Relaxed crystal structures

ZnMo2O7 (P21), relaxed in r2SCAN:
{"group": "P2_1", "cell": {"a": 5.303, "b": 8.843, "c": 7.757, "beta": 84.76}, "sites": [["Zn", "2a", 0.148, 0, 0.3988], ["Mo", "2a", 0.3249, 0.4749, 0.8893], ["Mo", "2a", 0.3853, 0.6155, 0.3385], ["O", "2a", 0.0248, 0.5058, 0.8195], ["O", "2a", 0.1965, 0.4894, 0.4658], ["O", "2a", 0.2543, 0.7882, 0.409], ["O", "2a", 0.3099, 0.0889, 0.5983], ["O", "2a", 0.4023, 0.2853, 0.8654], ["O", "2a", 0.3266, 0.5333, 0.1191], ["O", "2a", 0.4558, 0.0772, 0.244]]}

LiZn6Mo16TcO56 (P1), relaxed in r2SCAN:
{"group": "P1", "cell": {"a": 10.629, "b": 10.315, "c": 15.538, "alpha": 87.35, "beta": 84.65, "gamma": 58.65}, "sites": [["Tc", "1a", 0.0553, 0.0331, 0.1955], ["Li", "1a", 0.5767, -0.0047, 0.1947], ["Zn", "1a", 0.0712, 0.0029, 0.696], ["Zn", "1a", 0.5733, 0.0028, 0.6986], ["Zn", "1a", 0.176, 0.5005, 0.3017], ["Zn", "1a", 0.6754, 0.5041, 0.3006], ["Zn", "1a", 0.1756, 0.5013, 0.802], ["Zn", "1a", 0.675, 0.5025, 0.8023], ["Mo", "1a", 0.4267, 0.4751, 0.4457], ["Mo", "1a", 0.9262, 0.4727, 0.446], ["Mo", "1a", 0.4263, 0.4727, 0.9466], ["Mo", "1a", 0.9244, 0.4763, 0.9444], ["Mo", "1a", 0.3524, 0.9737, 0.0514], ["Mo", "1a", 0.8545, 0.9669, 0.0512], ["Mo", "1a", 0.3536, 0.9716, 0.5545], ["Mo", "1a", 0.8494, 0.975, 0.5535], ["Mo", "1a", 0.3837, 0.6181, 0.1703], ["Mo", "1a", 0.8864, 0.6124, 0.1698], ["Mo", "1a", 0.385, 0.6158, 0.6702], ["Mo", "1a", 0.885, 0.6161, 0.6699], ["Mo", "1a", 0.2582, 0.1108, 0.3305], ["Mo", "1a", 0.7393, 0.1245, 0.3319], ["Mo", "1a", 0.2465, 0.1175, 0.8282], ["Mo", "1a", 0.7485, 0.1167, 0.8293], ["O", "1a", 0.2612, 0.5072, 0.4116], ["O", "1a", 0.7619, 0.5017, 0.4104], ["O", "1a", 0.2625, 0.5008, 0.9112], ["O", "1a", 0.7569, 0.5125, 0.9101], ["O", "1a", 0.4889, -0.0007, 0.0811], ["O", "1a", 0.9922, 0, 0.0861], ["O", "1a", 0.4858, 0.0044, 0.5899], ["O", "1a", 0.9829, 0.0082, 0.5873], ["O", "1a", 0.3519, 0.4948, 0.2359], ["O", "1a", 0.8537, 0.4865, 0.2337], ["O", "1a", 0.3524, 0.4914, 0.7342], ["O", "1a", 0.8529, 0.4912, 0.7339], ["O", "1a", 0.4051, 0.9848, 0.264], ["O", "1a", 0.9059, 1.0033, 0.2645], ["O", "1a", 0.4061, 0.9909, 0.7652], ["O", "1a", 0.9047, 0.9916, 0.7636], ["O", "1a", 0.2307, 0.7944, 0.203], ["O", "1a", 0.7372, 0.786, 0.2007], ["O", "1a", 0.2316, 0.7903, 0.7031], ["O", "1a", 0.7331, 0.7906, 0.7048], ["O", "1a", 0.2418, 0.2832, 0.3002], ["O", "1a", 0.7114, 0.2979, 0.2916], ["O", "1a", 0.2264, 0.2901, 0.7938], ["O", "1a", 0.7292, 0.2899, 0.7968], ["O", "1a", 0.1083, 0.0943, 0.2997], ["O", "1a", 0.613, 0.0865, 0.2994], ["O", "1a", 0.1083, 0.0917, 0.795], ["O", "1a", 0.6073, 0.095, 0.7971], ["O", "1a", 0.052, 0.5863, 0.2025], ["O", "1a", 0.5474, 0.5954, 0.2019], ["O", "1a", 0.0506, 0.5887, 0.7015], ["O", "1a", 0.5491, 0.5903, 0.7031], ["O", "1a", 0.0616, 0.2827, 0.4353], ["O", "1a", 0.563, 0.2834, 0.4319], ["O", "1a", 0.0568, 0.285, 0.9301], ["O", "1a", 0.5633, 0.2827, 0.9342], ["O", "1a", 0.4064, 0.785, 0.0644], ["O", "1a", 0.9139, 0.7768, 0.0638], ["O", "1a", 0.4104, 0.7816, 0.5677], ["O", "1a", 0.9075, 0.7848, 0.5672], ["O", "1a", 0.3965, 0.5322, 0.0613], ["O", "1a", 0.8984, 0.5282, 0.0595], ["O", "1a", 0.4, 0.53, 0.5607], ["O", "1a", 0.8955, 0.5338, 0.5606], ["O", "1a", 0.329, 0.0259, 0.4387], ["O", "1a", 0.8203, 0.0297, 0.4384], ["O", "1a", 0.3172, 0.0315, 0.9375], ["O", "1a", 0.8234, 0.0248, 0.9368], ["O", "1a", 0.1894, 0.0839, 0.1225], ["O", "1a", 0.6969, 0.0685, 0.1168], ["O", "1a", 0.1899, 0.0764, 0.6188], ["O", "1a", 0.6873, 0.0792, 0.6196], ["O", "1a", 0.4826, 0.5798, 0.3805], ["O", "1a", 0.9854, 0.5744, 0.3797], ["O", "1a", 0.4821, 0.5768, 0.8801], ["O", "1a", 0.984, 0.5791, 0.8794]]}

Zn7Mo16TcO56 (P1), relaxed in r2SCAN:
{"group": "P1", "cell": {"a": 10.642, "b": 10.357, "c": 15.514, "alpha": 87.3, "beta": 84.72, "gamma": 58.65}, "sites": [["Tc", "1a", 0.0502, 0.0276, 0.198], ["Zn", "1a", 0.5755, -0.0027, 0.2009], ["Zn", "1a", 0.0735, 0.0001, 0.6984], ["Zn", "1a", 0.5769, 0.0001, 0.6978], ["Zn", "1a", 0.1739, 0.5034, 0.2994], ["Zn", "1a", 0.676, 0.5002, 0.3034], ["Zn", "1a", 0.1803, 0.4962, 0.8024], ["Zn", "1a", 0.6772, 0.5023, 0.798], ["Mo", "1a", 0.4232, 0.4722, 0.4456], ["Mo", "1a", 0.9235, 0.4814, 0.4439], ["Mo", "1a", 0.428, 0.4776, 0.945], ["Mo", "1a", 0.9273, 0.4687, 0.9445], ["Mo", "1a", 0.3523, 0.9774, 0.0555], ["Mo", "1a", 0.8512, 0.9647, 0.0515], ["Mo", "1a", 0.3515, 0.9702, 0.5551], ["Mo", "1a", 0.853, 0.9719, 0.5554], ["Mo", "1a", 0.3862, 0.6174, 0.1707], ["Mo", "1a", 0.8842, 0.609, 0.1686], ["Mo", "1a", 0.3841, 0.6137, 0.6693], ["Mo", "1a", 0.8884, 0.6187, 0.6691], ["Mo", "1a", 0.2494, 0.1189, 0.332], ["Mo", "1a", 0.7359, 0.1246, 0.3358], ["Mo", "1a", 0.2531, 0.1125, 0.8302], ["Mo", "1a", 0.747, 0.1202, 0.8295], ["O", "1a", 0.2578, 0.5062, 0.4103], ["O", "1a", 0.7549, 0.519, 0.4107], ["O", "1a", 0.2635, 0.506, 0.9105], ["O", "1a", 0.7618, 0.504, 0.9078], ["O", "1a", 0.478, 0.0181, 0.0924], ["O", "1a", 0.9942, -0.0148, 0.0868], ["O", "1a", 0.4907, -0.0077, 0.5899], ["O", "1a", 0.9836, 0.0093, 0.59], ["O", "1a", 0.3501, 0.4936, 0.2333], ["O", "1a", 0.8579, 0.4838, 0.2353], ["O", "1a", 0.3566, 0.4874, 0.7346], ["O", "1a", 0.8524, 0.4935, 0.7302], ["O", "1a", 0.4044, 0.9897, 0.2681], ["O", "1a", 0.9024, 1.0042, 0.2649], ["O", "1a", 0.4123, 0.9879, 0.7668], ["O", "1a", 0.9052, 0.9928, 0.7665], ["O", "1a", 0.2355, 0.7926, 0.204], ["O", "1a", 0.7287, 0.7824, 0.1999], ["O", "1a", 0.2307, 0.7863, 0.7036], ["O", "1a", 0.739, 0.7905, 0.7082], ["O", "1a", 0.2315, 0.2891, 0.2958], ["O", "1a", 0.7308, 0.2912, 0.3003], ["O", "1a", 0.2298, 0.2859, 0.796], ["O", "1a", 0.7281, 0.2914, 0.7941], ["O", "1a", 0.1088, 0.0924, 0.2995], ["O", "1a", 0.6099, 0.0815, 0.2995], ["O", "1a", 0.1164, 0.0834, 0.7983], ["O", "1a", 0.6074, 0.0969, 0.7971], ["O", "1a", 0.0477, 0.5893, 0.1987], ["O", "1a", 0.5515, 0.5893, 0.2038], ["O", "1a", 0.0551, 0.5846, 0.703], ["O", "1a", 0.5486, 0.5908, 0.6997], ["O", "1a", 0.055, 0.2908, 0.4302], ["O", "1a", 0.5576, 0.2808, 0.4311], ["O", "1a", 0.0597, 0.2783, 0.9318], ["O", "1a", 0.5638, 0.2877, 0.9335], ["O", "1a", 0.4157, 0.7875, 0.068], ["O", "1a", 0.9012, 0.7773, 0.0609], ["O", "1a", 0.4018, 0.7821, 0.5647], ["O", "1a", 0.911, 0.7814, 0.5706], ["O", "1a", 0.398, 0.5393, 0.0591], ["O", "1a", 0.8984, 0.5215, 0.0605], ["O", "1a", 0.3964, 0.5272, 0.5607], ["O", "1a", 0.9001, 0.5354, 0.5588], ["O", "1a", 0.3184, 0.0372, 0.4413], ["O", "1a", 0.826, 0.0226, 0.4414], ["O", "1a", 0.3254, 0.0314, 0.9403], ["O", "1a", 0.8194, 0.0295, 0.9387], ["O", "1a", 0.1848, 0.078, 0.1207], ["O", "1a", 0.6943, 0.069, 0.12], ["O", "1a", 0.1928, 0.0748, 0.6231], ["O", "1a", 0.688, 0.0762, 0.6198], ["O", "1a", 0.4816, 0.575, 0.3811], ["O", "1a", 0.9833, 0.5816, 0.3768], ["O", "1a", 0.4846, 0.5796, 0.8774], ["O", "1a", 0.9886, 0.5701, 0.8805]]}

LiZn6RuMo16O56 (P1), relaxed in r2SCAN:
{"group": "P1", "cell": {"a": 10.627, "b": 10.299, "c": 15.525, "alpha": 87.44, "beta": 84.7, "gamma": 58.53}, "sites": [["Ru", "1a", 0.0545, 0.037, 0.1944], ["Li", "1a", 0.5773, -0.0033, 0.1955], ["Zn", "1a", 0.0709, 0.004, 0.6971], ["Zn", "1a", 0.574, 0.0024, 0.6979], ["Zn", "1a", 0.1774, 0.5014, 0.3022], ["Zn", "1a", 0.6734, 0.5051, 0.302], ["Zn", "1a", 0.1767, 0.5009, 0.8034], ["Zn", "1a", 0.6745, 0.5043, 0.8025], ["Mo", "1a", 0.4276, 0.4717, 0.4474], ["Mo", "1a", 0.9245, 0.4761, 0.4452], ["Mo", "1a", 0.427, 0.4725, 0.9478], ["Mo", "1a", 0.9233, 0.4786, 0.9449], ["Mo", "1a", 0.3536, 0.9732, 0.0528], ["Mo", "1a", 0.8557, 0.9709, 0.0521], ["Mo", "1a", 0.3514, 0.9733, 0.5544], ["Mo", "1a", 0.8519, 0.973, 0.5534], ["Mo", "1a", 0.3818, 0.6219, 0.171], ["Mo", "1a", 0.8865, 0.6119, 0.1712], ["Mo", "1a", 0.3851, 0.6153, 0.6714], ["Mo", "1a", 0.8873, 0.6146, 0.6702], ["Mo", "1a", 0.2544, 0.1123, 0.33], ["Mo", "1a", 0.7444, 0.1204, 0.3314], ["Mo", "1a", 0.2491, 0.1156, 0.829], ["Mo", "1a", 0.7476, 0.1183, 0.8299], ["O", "1a", 0.2628, 0.501, 0.4132], ["O", "1a", 0.7563, 0.5137, 0.4111], ["O", "1a", 0.2626, 0.5008, 0.913], ["O", "1a", 0.7557, 0.5155, 0.91], ["O", "1a", 0.4916, -0.0034, 0.0825], ["O", "1a", 0.9922, 0.0085, 0.0872], ["O", "1a", 0.485, 0.0048, 0.5892], ["O", "1a", 0.9835, 0.0083, 0.5881], ["O", "1a", 0.3513, 0.497, 0.2366], ["O", "1a", 0.8534, 0.4865, 0.2351], ["O", "1a", 0.3543, 0.4905, 0.7364], ["O", "1a", 0.8543, 0.4902, 0.7341], ["O", "1a", 0.4028, 0.9844, 0.2651], ["O", "1a", 0.9062, 1.0016, 0.2612], ["O", "1a", 0.4079, 0.9892, 0.7649], ["O", "1a", 0.9047, 0.9924, 0.7646], ["O", "1a", 0.2274, 0.7975, 0.2029], ["O", "1a", 0.7381, 0.7873, 0.2015], ["O", "1a", 0.2306, 0.7902, 0.7036], ["O", "1a", 0.7347, 0.7899, 0.7045], ["O", "1a", 0.2411, 0.283, 0.2996], ["O", "1a", 0.7194, 0.2953, 0.2947], ["O", "1a", 0.2284, 0.2891, 0.7956], ["O", "1a", 0.7278, 0.2915, 0.7963], ["O", "1a", 0.1037, 0.096, 0.2967], ["O", "1a", 0.6145, 0.087, 0.299], ["O", "1a", 0.1098, 0.0908, 0.7965], ["O", "1a", 0.6076, 0.0952, 0.797], ["O", "1a", 0.0532, 0.5846, 0.2027], ["O", "1a", 0.5448, 0.5994, 0.2042], ["O", "1a", 0.0528, 0.587, 0.7024], ["O", "1a", 0.5488, 0.5923, 0.7035], ["O", "1a", 0.0558, 0.2843, 0.4313], ["O", "1a", 0.5656, 0.2805, 0.4337], ["O", "1a", 0.0552, 0.2868, 0.9312], ["O", "1a", 0.5652, 0.2819, 0.9345], ["O", "1a", 0.4051, 0.7843, 0.0653], ["O", "1a", 0.9176, 0.7804, 0.0651], ["O", "1a", 0.408, 0.7831, 0.5674], ["O", "1a", 0.9112, 0.7822, 0.5678], ["O", "1a", 0.3978, 0.5308, 0.0625], ["O", "1a", 0.896, 0.5326, 0.06], ["O", "1a", 0.4002, 0.5284, 0.5625], ["O", "1a", 0.8996, 0.5308, 0.5607], ["O", "1a", 0.3234, 0.0296, 0.4386], ["O", "1a", 0.8261, 0.0244, 0.4378], ["O", "1a", 0.3185, 0.0316, 0.9383], ["O", "1a", 0.8255, 0.0255, 0.9376], ["O", "1a", 0.1917, 0.0862, 0.1233], ["O", "1a", 0.6962, 0.0716, 0.1164], ["O", "1a", 0.1888, 0.0786, 0.6199], ["O", "1a", 0.6881, 0.0776, 0.6186], ["O", "1a", 0.4814, 0.5779, 0.3819], ["O", "1a", 0.9859, 0.5769, 0.3798], ["O", "1a", 0.4815, 0.5777, 0.8813], ["O", "1a", 0.9839, 0.5807, 0.8799]]}

Zn7Mo15TcO52(PO4) (P1), relaxed in r2SCAN:
{"group": "P1", "cell": {"a": 10.523, "b": 10.236, "c": 15.342, "alpha": 86.57, "beta": 84.55, "gamma": 59.4}, "sites": [["Tc", "1a", 0.0595, 0.0338, 0.1904], ["Zn", "1a", 0.5647, -0.0125, 0.1882], ["Zn", "1a", 0.0702, -0.0006, 0.7047], ["Zn", "1a", 0.5775, -0.016, 0.7056], ["Zn", "1a", 0.181, 0.5089, 0.2931], ["Zn", "1a", 0.6714, 0.509, 0.3048], ["Zn", "1a", 0.1891, 0.4763, 0.8107], ["Zn", "1a", 0.6671, 0.511, 0.7958], ["Mo", "1a", 0.4238, 0.4638, 0.4482], ["Mo", "1a", 0.9265, 0.4868, 0.4413], ["Mo", "1a", 0.4319, 0.4791, 0.9476], ["Mo", "1a", 0.923, 0.4575, 0.9477], ["P", "1a", 0.3493, 0.9633, 0.0618], ["Mo", "1a", 0.8469, 0.967, 0.0488], ["Mo", "1a", 0.3464, 0.9668, 0.5585], ["Mo", "1a", 0.8494, 0.9773, 0.555], ["Mo", "1a", 0.3846, 0.6438, 0.1685], ["Mo", "1a", 0.8843, 0.6087, 0.1687], ["Mo", "1a", 0.3754, 0.6114, 0.6714], ["Mo", "1a", 0.8973, 0.6133, 0.6705], ["Mo", "1a", 0.2498, 0.1252, 0.333], ["Mo", "1a", 0.736, 0.1247, 0.3299], ["Mo", "1a", 0.2631, 0.0876, 0.8484], ["Mo", "1a", 0.7327, 0.133, 0.8272], ["O", "1a", 0.2583, 0.4987, 0.4103], ["O", "1a", 0.755, 0.5215, 0.4122], ["O", "1a", 0.265, 0.5003, 0.9198], ["O", "1a", 0.7598, 0.4886, 0.9072], ["O", "1a", 0.4722, -0.0119, 0.084], ["O", "1a", 0.9873, -0.0038, 0.0846], ["O", "1a", 0.4975, -0.0348, 0.598], ["O", "1a", 0.9718, 0.0275, 0.59], ["O", "1a", 0.353, 0.5098, 0.2294], ["O", "1a", 0.861, 0.4797, 0.2382], ["O", "1a", 0.3617, 0.4789, 0.7422], ["O", "1a", 0.85, 0.4895, 0.7275], ["O", "1a", 0.406, 0.9898, 0.2733], ["O", "1a", 0.9016, 1.0122, 0.2619], ["O", "1a", 0.4222, 0.9634, 0.7846], ["O", "1a", 0.8935, 1.0042, 0.7657], ["O", "1a", 0.2272, 0.8047, 0.215], ["O", "1a", 0.7345, 0.7823, 0.2047], ["O", "1a", 0.2148, 0.7801, 0.7027], ["O", "1a", 0.7561, 0.7855, 0.7146], ["O", "1a", 0.2405, 0.2915, 0.2927], ["O", "1a", 0.708, 0.3018, 0.2939], ["O", "1a", 0.2447, 0.2617, 0.814], ["O", "1a", 0.7105, 0.3028, 0.7816], ["O", "1a", 0.1061, 0.1032, 0.2966], ["O", "1a", 0.61, 0.0848, 0.292], ["O", "1a", 0.1253, 0.0628, 0.8109], ["O", "1a", 0.5955, 0.1011, 0.7971], ["O", "1a", 0.0537, 0.5856, 0.1925], ["O", "1a", 0.5471, 0.6177, 0.2075], ["O", "1a", 0.0699, 0.5636, 0.7045], ["O", "1a", 0.5354, 0.6077, 0.6971], ["O", "1a", 0.0578, 0.2957, 0.4279], ["O", "1a", 0.5582, 0.2724, 0.4321], ["O", "1a", 0.0527, 0.2663, 0.9435], ["O", "1a", 0.574, 0.2899, 0.9316], ["O", "1a", 0.3851, 0.7993, 0.0697], ["O", "1a", 0.9011, 0.777, 0.0588], ["O", "1a", 0.3785, 0.7833, 0.5597], ["O", "1a", 0.9219, 0.7835, 0.5728], ["O", "1a", 0.4141, 0.5344, 0.061], ["O", "1a", 0.8836, 0.5255, 0.0621], ["O", "1a", 0.3943, 0.5131, 0.5651], ["O", "1a", 0.9064, 0.5403, 0.5565], ["O", "1a", 0.3163, 0.0491, 0.4459], ["O", "1a", 0.8196, 0.0261, 0.4369], ["O", "1a", 0.3213, 0.0115, 0.9626], ["O", "1a", 0.8177, 0.0306, 0.9355], ["O", "1a", 0.2034, 0.0701, 0.1162], ["O", "1a", 0.685, 0.0664, 0.1151], ["O", "1a", 0.193, 0.0722, 0.6306], ["O", "1a", 0.6834, 0.0706, 0.6187], ["O", "1a", 0.4823, 0.5723, 0.3858], ["O", "1a", 0.9838, 0.5899, 0.371], ["O", "1a", 0.4757, 0.5912, 0.876], ["O", "1a", 0.9921, 0.5536, 0.8806]]}

NaZn6Mo16TcO56 (P1), relaxed in r2SCAN:
{"group": "P1", "cell": {"a": 10.682, "b": 10.339, "c": 15.612, "alpha": 87.33, "beta": 84.67, "gamma": 57.88}, "sites": [["Tc", "1a", 0.0547, 0.0293, 0.192], ["Na", "1a", 0.5514, 1.0287, 0.1984], ["Zn", "1a", 0.0679, 0.0072, 0.6977], ["Zn", "1a", 0.5696, 0.0064, 0.6955], ["Zn", "1a", 0.1888, 0.4851, 0.3011], ["Zn", "1a", 0.6737, 0.5153, 0.3027], ["Zn", "1a", 0.1731, 0.5039, 0.8047], ["Zn", "1a", 0.677, 0.5, 0.803], ["Mo", "1a", 0.435, 0.4722, 0.4497], ["Mo", "1a", 0.9247, 0.4834, 0.4436], ["Mo", "1a", 0.4283, 0.4691, 0.9468], ["Mo", "1a", 0.9228, 0.479, 0.9466], ["Mo", "1a", 0.3509, 0.964, 0.0477], ["Mo", "1a", 0.8574, 0.9674, 0.0478], ["Mo", "1a", 0.3446, 0.9811, 0.5578], ["Mo", "1a", 0.8576, 0.9678, 0.5531], ["Mo", "1a", 0.3872, 0.611, 0.1701], ["Mo", "1a", 0.8905, 0.611, 0.1717], ["Mo", "1a", 0.3819, 0.6184, 0.673], ["Mo", "1a", 0.8852, 0.6138, 0.6693], ["Mo", "1a", 0.2454, 0.106, 0.3328], ["Mo", "1a", 0.7511, 0.1274, 0.3363], ["Mo", "1a", 0.2431, 0.1184, 0.828], ["Mo", "1a", 0.7475, 0.1143, 0.8274], ["O", "1a", 0.2853, 0.4766, 0.4102], ["O", "1a", 0.7519, 0.5407, 0.408], ["O", "1a", 0.2615, 0.5053, 0.9123], ["O", "1a", 0.7581, 0.513, 0.9095], ["O", "1a", 0.4892, -0.0091, 0.0696], ["O", "1a", 0.9997, -0.0063, 0.0806], ["O", "1a", 0.4728, 0.0222, 0.5895], ["O", "1a", 0.9881, 0.0019, 0.5888], ["O", "1a", 0.3589, 0.4851, 0.2348], ["O", "1a", 0.8566, 0.4854, 0.2341], ["O", "1a", 0.348, 0.494, 0.7351], ["O", "1a", 0.8514, 0.4907, 0.7329], ["O", "1a", 0.3933, 0.9659, 0.2725], ["O", "1a", 0.9017, 0.0042, 0.2589], ["O", "1a", 0.4018, 0.9928, 0.7632], ["O", "1a", 0.9048, 0.9892, 0.7617], ["O", "1a", 0.2306, 0.7874, 0.2021], ["O", "1a", 0.7468, 0.7852, 0.2082], ["O", "1a", 0.232, 0.7951, 0.7088], ["O", "1a", 0.7288, 0.7908, 0.6991], ["O", "1a", 0.2439, 0.2694, 0.2966], ["O", "1a", 0.7309, 0.3006, 0.303], ["O", "1a", 0.2267, 0.2913, 0.7987], ["O", "1a", 0.729, 0.2876, 0.7968], ["O", "1a", 0.0954, 0.0945, 0.2986], ["O", "1a", 0.6066, 0.1145, 0.311], ["O", "1a", 0.1002, 0.1031, 0.7941], ["O", "1a", 0.6071, 0.0945, 0.7931], ["O", "1a", 0.0611, 0.5741, 0.2021], ["O", "1a", 0.5486, 0.5907, 0.2031], ["O", "1a", 0.0468, 0.589, 0.7048], ["O", "1a", 0.5493, 0.5848, 0.7045], ["O", "1a", 0.0451, 0.2889, 0.4277], ["O", "1a", 0.5879, 0.2855, 0.445], ["O", "1a", 0.0586, 0.2864, 0.9336], ["O", "1a", 0.5636, 0.2768, 0.9315], ["O", "1a", 0.4082, 0.7745, 0.0645], ["O", "1a", 0.9098, 0.7797, 0.0667], ["O", "1a", 0.4089, 0.7897, 0.5739], ["O", "1a", 0.917, 0.7769, 0.5673], ["O", "1a", 0.4033, 0.5218, 0.0618], ["O", "1a", 0.8923, 0.534, 0.0606], ["O", "1a", 0.3881, 0.5445, 0.5621], ["O", "1a", 0.9038, 0.5285, 0.5598], ["O", "1a", 0.3112, 0.0317, 0.4429], ["O", "1a", 0.8396, 0.0163, 0.437], ["O", "1a", 0.3101, 0.0173, 0.9346], ["O", "1a", 0.8275, 0.0166, 0.9329], ["O", "1a", 0.1927, 0.077, 0.122], ["O", "1a", 0.6987, 0.0843, 0.1097], ["O", "1a", 0.1799, 0.0865, 0.6216], ["O", "1a", 0.6914, 0.0735, 0.6158], ["O", "1a", 0.4812, 0.5814, 0.3822], ["O", "1a", 1.0001, 0.5734, 0.3812], ["O", "1a", 0.4848, 0.5728, 0.8819], ["O", "1a", 0.9821, 0.5817, 0.8824]]}

Zn7GeRuMo15O56 (P1), relaxed in r2SCAN:
{"group": "P1", "cell": {"a": 10.564, "b": 10.191, "c": 15.404, "alpha": 86.91, "beta": 85.17, "gamma": 59.17}, "sites": [["Ru", "1a", 0.0666, 0.025, 0.1974], ["Zn", "1a", 0.5646, 0.0003, 0.1834], ["Zn", "1a", 0.0708, 0.0037, 0.6953], ["Zn", "1a", 0.5791, -0.0104, 0.7079], ["Zn", "1a", 0.1659, 0.5193, 0.2947], ["Zn", "1a", 0.6702, 0.5051, 0.3067], ["Zn", "1a", 0.1895, 0.4836, 0.8134], ["Zn", "1a", 0.6669, 0.5148, 0.7956], ["Mo", "1a", 0.4233, 0.464, 0.4461], ["Mo", "1a", 0.9275, 0.4851, 0.4433], ["Mo", "1a", 0.4444, 0.4623, 0.9535], ["Mo", "1a", 0.908, 0.4877, 0.9412], ["Ge", "1a", 0.3302, 0.9939, 0.0624], ["Mo", "1a", 0.8664, 0.9527, 0.0495], ["Mo", "1a", 0.3579, 0.9623, 0.5539], ["Mo", "1a", 0.8421, 0.9857, 0.557], ["Mo", "1a", 0.3789, 0.6576, 0.1635], ["Mo", "1a", 0.8731, 0.6085, 0.1667], ["Mo", "1a", 0.3779, 0.6097, 0.6687], ["Mo", "1a", 0.8969, 0.6141, 0.6719], ["Mo", "1a", 0.2524, 0.1263, 0.332], ["Mo", "1a", 0.7397, 0.1181, 0.3291], ["Mo", "1a", 0.2565, 0.0961, 0.8375], ["Mo", "1a", 0.7519, 0.1224, 0.8304], ["O", "1a", 0.2542, 0.5066, 0.4107], ["O", "1a", 0.7605, 0.508, 0.4143], ["O", "1a", 0.2821, 0.4748, 0.9249], ["O", "1a", 0.7364, 0.56, 0.8972], ["O", "1a", 0.4612, 0.0346, 0.0828], ["O", "1a", 1.0173, -0.0479, 0.095], ["O", "1a", 0.5039, -0.0348, 0.5972], ["O", "1a", 0.9619, 0.0435, 0.5873], ["O", "1a", 0.3133, 0.5546, 0.2294], ["O", "1a", 0.8494, 0.4818, 0.2378], ["O", "1a", 0.3576, 0.4849, 0.7422], ["O", "1a", 0.8554, 0.4853, 0.7265], ["O", "1a", 0.4005, 0.9941, 0.2673], ["O", "1a", 0.9109, 1.0006, 0.2677], ["O", "1a", 0.4218, 0.9706, 0.7791], ["O", "1a", 0.9015, 0.9966, 0.7619], ["O", "1a", 0.2224, 0.8348, 0.2248], ["O", "1a", 0.7221, 0.7856, 0.1978], ["O", "1a", 0.2161, 0.7822, 0.6916], ["O", "1a", 0.7538, 0.7861, 0.7156], ["O", "1a", 0.2395, 0.2968, 0.2942], ["O", "1a", 0.7135, 0.2946, 0.2925], ["O", "1a", 0.2342, 0.2738, 0.8073], ["O", "1a", 0.7279, 0.2977, 0.7924], ["O", "1a", 0.1031, 0.1075, 0.3014], ["O", "1a", 0.6155, 0.0789, 0.2869], ["O", "1a", 0.121, 0.0685, 0.7983], ["O", "1a", 0.609, 0.0978, 0.8023], ["O", "1a", 0.0395, 0.5882, 0.1927], ["O", "1a", 0.5428, 0.6122, 0.2071], ["O", "1a", 0.067, 0.5696, 0.7069], ["O", "1a", 0.5351, 0.6071, 0.6993], ["O", "1a", 0.0663, 0.2952, 0.4322], ["O", "1a", 0.5532, 0.2716, 0.4255], ["O", "1a", 0.0123, 0.2948, 0.9246], ["O", "1a", 0.5915, 0.2753, 0.9395], ["O", "1a", 0.3663, 0.8062, 0.0769], ["O", "1a", 0.8954, 0.7697, 0.0551], ["O", "1a", 0.3934, 0.7763, 0.5555], ["O", "1a", 0.9198, 0.7913, 0.577], ["O", "1a", 0.428, 0.5249, 0.0669], ["O", "1a", 0.8775, 0.5203, 0.0611], ["O", "1a", 0.4042, 0.5048, 0.5638], ["O", "1a", 0.9045, 0.5464, 0.5566], ["O", "1a", 0.331, 0.0439, 0.4411], ["O", "1a", 0.8109, 0.026, 0.4386], ["O", "1a", 0.2889, 0.038, 0.9521], ["O", "1a", 0.8475, 0.0214, 0.9362], ["O", "1a", 0.1579, 0.1068, 0.1254], ["O", "1a", 0.707, 0.0644, 0.1134], ["O", "1a", 0.1999, 0.0693, 0.6211], ["O", "1a", 0.678, 0.0797, 0.6213], ["O", "1a", 0.4826, 0.5718, 0.3842], ["O", "1a", 0.9762, 0.5932, 0.372], ["O", "1a", 0.4798, 0.5758, 0.8799], ["O", "1a", 0.9991, 0.5734, 0.8863]]}
